Relaxed surfaces of TiVN (P4/nmm)

Miller indices refer to the conventional cell with roughly a = 3.0 Å, c = 7.5 Å. A slab's termination, or an adsorbate's site, needn't be the most stable one. Unless it was free, the lattice is the bulk crystal's, which may come from another functional.

A (001) slab with H added as an adsorbate (HN16Ti16V16), relaxed in RPBE with the first 24 atoms held:
49
Lattice="6.1381 0 0 0 6.1381 0 0 0 27.1332" pbc="T T F"
N 0.767 0.767 6.085
N 3.836 0.767 6.085
N 0.767 3.836 6.085
N 3.836 3.836 6.085
Ti 2.302 2.302 6.284
Ti 5.371 2.302 6.284
Ti 2.302 5.371 6.284
Ti 5.371 5.371 6.284
V 0.767 0.767 8.116
V 3.836 0.767 8.116
V 0.767 3.836 8.116
V 3.836 3.836 8.116
V 2.302 2.302 9.292
V 5.371 2.302 9.292
V 2.302 5.371 9.292
V 5.371 5.371 9.292
Ti 0.767 0.767 11.284
Ti 3.836 0.767 11.284
N 2.302 2.302 11.27
N 5.371 2.302 11.27
Ti 0.767 3.836 11.284
Ti 3.836 3.836 11.284
N 2.302 5.371 11.27
N 5.371 5.371 11.27
Ti 2.302 2.302 13.327
Ti 5.371 2.302 13.34
Ti 2.302 5.371 13.34
Ti 5.371 5.371 13.346
N 0.769 0.769 13.363
N 3.835 0.769 13.363
N 0.769 3.835 13.363
N 3.834 3.834 13.363
V 0.782 0.782 15.335
V 3.821 0.783 15.335
V 0.783 3.821 15.335
V 3.82 3.82 15.335
V 5.371 2.302 16.525
V 2.302 5.371 16.525
V 5.37 5.37 16.498
V 2.301 2.301 16.585
Ti 0.723 0.723 18.318
Ti 3.88 0.724 18.317
Ti 0.724 3.88 18.317
Ti 3.879 3.879 18.317
N 5.371 2.302 18.571
N 2.302 5.371 18.571
N 5.37 5.37 18.561
N 2.303 2.303 18.763
H 2.302 2.302 19.793

A (001) slab with H added as an adsorbate (HN16Ti16V16), relaxed in RPBE with the first 24 atoms held:
49
Lattice="6.1381 0 0 0 6.1381 0 0 0 27.1332" pbc="T T F"
N 0.767 0.767 6.085
N 3.836 0.767 6.085
N 0.767 3.836 6.085
N 3.836 3.836 6.085
Ti 2.302 2.302 6.284
Ti 5.371 2.302 6.284
Ti 2.302 5.371 6.284
Ti 5.371 5.371 6.284
V 0.767 0.767 8.116
V 3.836 0.767 8.116
V 0.767 3.836 8.116
V 3.836 3.836 8.116
V 2.302 2.302 9.292
V 5.371 2.302 9.292
V 2.302 5.371 9.292
V 5.371 5.371 9.292
Ti 0.767 0.767 11.284
Ti 3.836 0.767 11.284
N 2.302 2.302 11.27
N 5.371 2.302 11.27
Ti 0.767 3.836 11.284
Ti 3.836 3.836 11.284
N 2.302 5.371 11.27
N 5.371 5.371 11.27
N 0.767 0.767 13.344
Ti 2.305 2.305 13.343
Ti 5.368 2.305 13.343
Ti 2.305 5.368 13.343
Ti 5.368 5.368 13.343
N 3.836 0.767 13.363
N 0.767 3.836 13.363
N 3.836 3.836 13.376
V 0.767 0.767 15.303
V 3.836 0.767 15.343
V 0.767 3.836 15.343
V 3.836 3.836 15.362
V 2.291 2.291 16.514
V 5.381 2.291 16.514
V 2.291 5.381 16.514
V 5.381 5.381 16.514
Ti 3.836 0.767 18.36
Ti 0.767 3.836 18.36
Ti 3.836 3.836 18.37
N 2.309 2.309 18.517
N 5.363 2.309 18.517
N 2.309 5.363 18.517
N 5.363 5.363 18.517
Ti 0.767 0.767 18.646
H 0.767 0.767 20.399

A (001) slab with S added as an adsorbate (N16STi16V16), relaxed in RPBE with the first 24 atoms held:
49
Lattice="6.1381 0 0 0 6.1381 0 0 0 27.1332" pbc="T T F"
N 0.767 0.767 6.085
N 3.836 0.767 6.085
N 0.767 3.836 6.085
N 3.836 3.836 6.085
Ti 2.302 2.302 6.284
Ti 5.371 2.302 6.284
Ti 2.302 5.371 6.284
Ti 5.371 5.371 6.284
V 0.767 0.767 8.116
V 3.836 0.767 8.116
V 0.767 3.836 8.116
V 3.836 3.836 8.116
V 2.302 2.302 9.292
V 5.371 2.302 9.292
V 2.302 5.371 9.292
V 5.371 5.371 9.292
Ti 0.767 0.767 11.284
Ti 3.836 0.767 11.284
N 2.302 2.302 11.27
N 5.371 2.302 11.27
Ti 0.767 3.836 11.284
Ti 3.836 3.836 11.284
N 2.302 5.371 11.27
N 5.371 5.371 11.27
N 0.767 0.771 13.346
Ti 2.307 2.302 13.332
Ti 5.366 2.302 13.332
N 0.767 3.833 13.346
N 3.836 0.77 13.374
N 3.836 3.833 13.374
Ti 2.308 5.371 13.35
Ti 5.364 5.371 13.35
V 0.767 0.808 15.304
V 0.767 3.795 15.304
V 3.836 0.778 15.358
V 3.836 3.826 15.358
V 2.253 5.371 16.498
V 5.42 5.371 16.498
V 2.287 2.302 16.565
V 5.385 2.302 16.565
Ti 3.836 0.76 18.355
Ti 3.836 3.843 18.355
N 2.447 5.371 18.374
N 5.226 5.371 18.374
N 2.251 2.302 18.591
N 5.422 2.302 18.591
Ti 0.767 0.767 18.708
Ti 0.767 3.837 18.708
S 0.767 5.371 20.573

A (001) slab with S added as an adsorbate (N16STi16V16), relaxed in RPBE with the first 24 atoms held:
49
Lattice="6.1381 0 0 0 6.1381 0 0 0 27.1332" pbc="T T F"
N 0.767 0.767 6.085
N 3.836 0.767 6.085
N 0.767 3.836 6.085
N 3.836 3.836 6.085
Ti 2.302 2.302 6.284
Ti 5.371 2.302 6.284
Ti 2.302 5.371 6.284
Ti 5.371 5.371 6.284
V 0.767 0.767 8.116
V 3.836 0.767 8.116
V 0.767 3.836 8.116
V 3.836 3.836 8.116
V 2.302 2.302 9.292
V 5.371 2.302 9.292
V 2.302 5.371 9.292
V 5.371 5.371 9.292
Ti 0.767 0.767 11.284
Ti 3.836 0.767 11.284
N 2.302 2.302 11.27
N 5.371 2.302 11.27
Ti 0.767 3.836 11.284
Ti 3.836 3.836 11.284
N 2.302 5.371 11.27
N 5.371 5.371 11.27
N 0.767 0.767 13.326
Ti 2.311 2.311 13.344
Ti 5.362 2.311 13.344
Ti 2.311 5.362 13.344
Ti 5.362 5.362 13.344
N 3.836 0.767 13.368
N 0.767 3.836 13.368
N 3.836 3.836 13.392
V 0.767 0.767 15.253
V 3.836 0.767 15.357
V 0.767 3.836 15.357
V 3.836 3.836 15.384
V 2.268 2.268 16.541
V 5.405 2.268 16.541
V 2.268 5.405 16.541
V 5.405 5.405 16.541
Ti 3.836 0.767 18.397
Ti 0.767 3.836 18.397
Ti 3.836 3.836 18.397
N 2.328 2.328 18.504
N 5.345 2.328 18.504
N 2.328 5.345 18.504
N 5.345 5.345 18.504
Ti 0.767 0.767 18.937
S 0.767 0.767 21.072

A (001) slab with S added as an adsorbate (N16STi16V16), relaxed in RPBE with the first 24 atoms held:
49
Lattice="6.1381 0 0 0 6.1381 0 0 0 27.1332" pbc="T T F"
N 0.767 0.767 6.085
N 3.836 0.767 6.085
N 0.767 3.836 6.085
N 3.836 3.836 6.085
Ti 2.302 2.302 6.284
Ti 5.371 2.302 6.284
Ti 2.302 5.371 6.284
Ti 5.371 5.371 6.284
V 0.767 0.767 8.116
V 3.836 0.767 8.116
V 0.767 3.836 8.116
V 3.836 3.836 8.116
V 2.302 2.302 9.292
V 5.371 2.302 9.292
V 2.302 5.371 9.292
V 5.371 5.371 9.292
Ti 0.767 0.767 11.284
Ti 3.836 0.767 11.284
N 2.302 2.302 11.27
N 5.371 2.302 11.27
Ti 0.767 3.836 11.284
Ti 3.836 3.836 11.284
N 2.302 5.371 11.27
N 5.371 5.371 11.27
Ti 2.302 2.301 13.343
Ti 5.371 2.301 13.339
Ti 2.302 5.372 13.347
Ti 5.371 5.373 13.343
N 0.767 0.769 13.359
N 3.837 0.769 13.359
N 0.768 3.835 13.363
N 3.836 3.835 13.363
V 0.773 0.781 15.334
V 3.831 0.781 15.334
V 0.77 3.824 15.336
V 3.834 3.824 15.336
V 2.302 2.284 16.544
V 5.371 2.304 16.513
V 2.302 5.367 16.498
V 5.371 5.37 16.497
Ti 0.733 3.895 18.321
Ti 3.87 3.895 18.321
Ti 0.716 0.738 18.43
Ti 3.887 0.738 18.43
N 5.371 2.311 18.525
N 2.302 5.336 18.459
N 2.302 2.409 18.59
N 5.371 5.4 18.583
S 2.302 1.681 20.221
